Relaxed crystal structures

Au4Sb4P8BrF47 (P1), relaxed in HSE06+D3:
{"group": "P1", "cell": {"a": 8.193, "b": 8.932, "c": 16.64, "alpha": 89.76, "beta": 119.58, "gamma": 90.28}, "sites": [["Br", "1a", 0.1428, 0.8322, 0.1978], ["Au", "1a", -0.0022, -0.0044, 0.9998], ["Au", "1a", 0.0024, 0.0064, 0.5038], ["Au", "1a", 0.0018, 0.5013, 0.2502], ["Au", "1a", -0.0032, 0.5012, 0.7477], ["Sb", "1a", 0.9817, 0.0018, 0.2545], ["Sb", "1a", -0.002, 0.001, 0.7498], ["Sb", "1a", -0.005, 0.487, -0.0059], ["Sb", "1a", 0.0014, 0.505, 0.4997], ["P", "1a", 0.3145, 0.0332, 0.0669], ["P", "1a", 0.6855, 0.53, 0.1677], ["P", "1a", 0.6869, 0.972, 0.4269], ["P", "1a", 0.3161, 0.456, 0.3357], ["P", "1a", 0.3198, 0.0346, 0.5857], ["P", "1a", 0.6804, 0.5327, 0.6701], ["P", "1a", 0.6827, 0.9637, 0.9186], ["P", "1a", 0.3133, 0.4701, 0.8238], ["F", "1a", 0.1573, 0.5903, 0.4575], ["F", "1a", 0.8576, 0.1233, 0.2996], ["F", "1a", 0.8552, 0.3879, 0.0407], ["F", "1a", 0.1358, 0.5886, 0.9487], ["F", "1a", 0.8344, 0.0797, 0.7883], ["F", "1a", 0.8458, 0.4185, 0.5415], ["F", "1a", 0.1618, 0.922, 0.7113], ["F", "1a", 0.1343, 0.1675, 0.2608], ["F", "1a", 0.8576, 0.6823, 0.4682], ["F", "1a", 0.827, 0.839, 0.2495], ["F", "1a", 0.1323, 0.3106, 0.0066], ["F", "1a", 0.1492, 0.1748, 0.7933], ["F", "1a", 0.8585, 0.6641, 0.9808], ["F", "1a", 0.8469, 0.8271, 0.7058], ["F", "1a", 0.1469, 0.3283, 0.5322], ["F", "1a", 0.1777, 0.5407, 0.1154], ["F", "1a", 0.8026, 0.0585, 0.1324], ["F", "1a", 0.8412, 0.4279, 0.3807], ["F", "1a", 0.1607, 0.9507, 0.3781], ["F", "1a", 0.1618, 0.5826, 0.6188], ["F", "1a", 0.8524, 0.0928, 0.6333], ["F", "1a", 0.8157, 0.4289, 0.873], ["F", "1a", 0.1435, 0.9087, 0.8661], ["F", "1a", 0.4089, 0.1184, 0.1585], ["F", "1a", 0.6086, 0.6241, 0.0796], ["F", "1a", 0.6004, 0.8907, 0.3344], ["F", "1a", 0.3813, 0.3606, 0.4225], ["F", "1a", 0.4017, 0.1189, 0.6772], ["F", "1a", 0.5938, 0.6116, 0.5765], ["F", "1a", 0.6063, 0.8772, 0.8281], ["F", "1a", 0.4041, 0.3944, 0.9185], ["F", "1a", 0.3936, 0.1142, 0.0127], ["F", "1a", 0.5862, 0.5992, 0.2155], ["F", "1a", 0.601, 0.8864, 0.4766], ["F", "1a", 0.4113, 0.3786, 0.2882], ["F", "1a", 0.4176, 0.1137, 0.5395], ["F", "1a", 0.5927, 0.6189, 0.7181], ["F", "1a", 0.5861, 0.882, 0.9646], ["F", "1a", 0.3975, 0.3817, 0.775], ["F", "1a", 0.4413, 0.5944, 0.3754], ["F", "1a", 0.5703, 0.1155, 0.3995], ["F", "1a", 0.5742, 0.3848, 0.1305], ["F", "1a", 0.4295, 0.8887, 0.0943], ["F", "1a", 0.4268, 0.6156, 0.8469], ["F", "1a", 0.5676, 0.1076, 0.8862], ["F", "1a", 0.5661, 0.3875, 0.6444], ["F", "1a", 0.4298, 0.8879, 0.6162]]}

Au3IrSb4P8F48 (P-1), relaxed in HSE06+D3:
{"group": "P-1", "cell": {"a": 8.259, "b": 8.756, "c": 16.208, "alpha": 88.39, "beta": 117.86, "gamma": 91.05}, "sites": [["Ir", "1a", 0, 0, 0], ["Au", "1b", 0, 0, 0.5], ["Au", "2i", 0.0106, 0.4947, 0.2475], ["Sb", "2i", 0.0345, -0.0131, 0.2386], ["Sb", "1c", 0, 0.5, 0], ["Sb", "1g", 0, 0.5, 0.5], ["P", "2i", 0.3043, 0.0242, 0.0753], ["P", "2i", 0.7002, 0.5213, 0.1706], ["P", "2i", 0.6929, 0.98, 0.4077], ["P", "2i", 0.319, 0.4719, 0.3316], ["F", "2i", 0.1657, 0.5794, 0.4595], ["F", "2i", 0.8406, 0.1, 0.2348], ["F", "2i", 0.8634, 0.3944, 0.051], ["F", "2i", 0.2278, 0.8816, 0.2365], ["F", "2i", 0.19, 0.1563, 0.2901], ["F", "2i", 0.8433, 0.6685, 0.4435], ["F", "2i", 0.8716, 0.8258, 0.1794], ["F", "2i", 0.1863, 0.3527, 0.0521], ["F", "2i", 0.1225, 0.6116, 0.1109], ["F", "2i", 0.9771, 0.075, 0.1149], ["F", "2i", 0.8751, 0.3896, 0.3889], ["F", "2i", 0.0956, 0.9043, 0.3578], ["F", "2i", 0.394, 0.1086, 0.1686], ["F", "2i", 0.6127, 0.6005, 0.0749], ["F", "2i", 0.6269, 0.8955, 0.3167], ["F", "2i", 0.3967, 0.3745, 0.4214], ["F", "2i", 0.3987, 0.1072, 0.024], ["F", "2i", 0.6178, 0.6109, 0.2214], ["F", "2i", 0.584, 0.902, 0.4518], ["F", "2i", 0.4187, 0.4063, 0.2816], ["F", "2i", 0.4247, 0.6213, 0.3674], ["F", "2i", 0.592, 0.1316, 0.3741], ["F", "2i", 0.5905, 0.3726, 0.1505], ["F", "2i", 0.4209, 0.8776, 0.1056]]}

Au4Sb4P8IF47 (P1), relaxed in HSE06+D3:
{"group": "P1", "cell": {"a": 8.255, "b": 18.107, "c": 8.384, "alpha": 88.58, "beta": 120.7, "gamma": 90.28}, "sites": [["I", "1a", 0.1387, 0.4114, 0.3895], ["Au", "1a", -0.0012, -0.0046, 0.0048], ["Au", "1a", 0.0002, 0.5064, 0.0194], ["Au", "1a", 0.0049, 0.2547, 0.4965], ["Au", "1a", -0.0006, 0.7489, 0.5022], ["Sb", "1a", -0.0054, -0.0022, 0.5028], ["Sb", "1a", 0.9726, 0.5078, 0.5056], ["Sb", "1a", 0.0011, 0.2437, -0.0157], ["Sb", "1a", 0, 0.7521, 0.0066], ["P", "1a", 0.3154, 0.0132, 0.1725], ["P", "1a", 0.6863, 0.2672, 0.3378], ["P", "1a", 0.6859, 0.4893, 0.8536], ["P", "1a", 0.3187, 0.2236, 0.6721], ["P", "1a", 0.314, 0.5268, 0.1324], ["P", "1a", 0.6816, 0.7668, 0.3471], ["P", "1a", 0.6815, 0.9797, 0.8485], ["P", "1a", 0.3169, 0.7352, 0.6499], ["F", "1a", 0.1538, 0.2851, 0.8974], ["F", "1a", 0.8376, 0.0404, 0.579], ["F", "1a", 0.8515, 0.2042, 0.0759], ["F", "1a", 0.1679, 0.7836, 0.9291], ["F", "1a", 0.855, 0.5708, 0.5912], ["F", "1a", 0.8324, 0.7201, 0.0846], ["F", "1a", 0.1523, 0.955, 0.4272], ["F", "1a", 0.129, 0.0871, 0.5483], ["F", "1a", 0.8788, 0.3361, 0.943], ["F", "1a", 0.8033, 0.4316, 0.4817], ["F", "1a", 0.1267, 0.152, 0.0254], ["F", "1a", 0.1411, 0.585, 0.5308], ["F", "1a", 0.8537, 0.8391, 0.9014], ["F", "1a", 0.8597, 0.9084, 0.4556], ["F", "1a", 0.146, 0.6652, 0.1141], ["F", "1a", 0.1866, 0.2701, 0.2274], ["F", "1a", 0.8267, 0.0306, 0.2563], ["F", "1a", 0.8212, 0.2149, 0.7428], ["F", "1a", 0.1442, 0.476, 0.7552], ["F", "1a", 0.1474, 0.8002, 0.2336], ["F", "1a", 0.8017, 0.542, 0.2583], ["F", "1a", 0.8515, 0.7046, 0.7797], ["F", "1a", 0.1628, 0.9644, 0.7486], ["F", "1a", 0.3898, 0.0595, 0.3457], ["F", "1a", 0.5985, 0.3102, 0.1526], ["F", "1a", 0.6102, 0.4523, 0.6673], ["F", "1a", 0.3836, 0.1755, 0.8466], ["F", "1a", 0.4283, 0.5566, 0.3287], ["F", "1a", 0.5956, 0.8132, 0.1676], ["F", "1a", 0.59, 0.9449, 0.6581], ["F", "1a", 0.4133, 0.6949, 0.8384], ["F", "1a", 0.4096, 0.0501, 0.0755], ["F", "1a", 0.5918, 0.3047, 0.4305], ["F", "1a", 0.5962, 0.4416, 0.9402], ["F", "1a", 0.4073, 0.1839, 0.5763], ["F", "1a", 0.379, 0.577, 0.0274], ["F", "1a", 0.5971, 0.8037, 0.4502], ["F", "1a", 0.5988, 0.9334, 0.944], ["F", "1a", 0.3998, 0.6946, 0.5501], ["F", "1a", 0.4525, 0.2892, 0.7534], ["F", "1a", 0.5658, 0.051, 0.8022], ["F", "1a", 0.578, 0.1946, 0.2786], ["F", "1a", 0.4237, 0.4555, 0.1547], ["F", "1a", 0.4268, 0.8074, 0.6975], ["F", "1a", 0.5617, 0.5587, 0.7956], ["F", "1a", 0.5635, 0.6968, 0.2807], ["F", "1a", 0.4352, 0.9429, 0.2525]]}
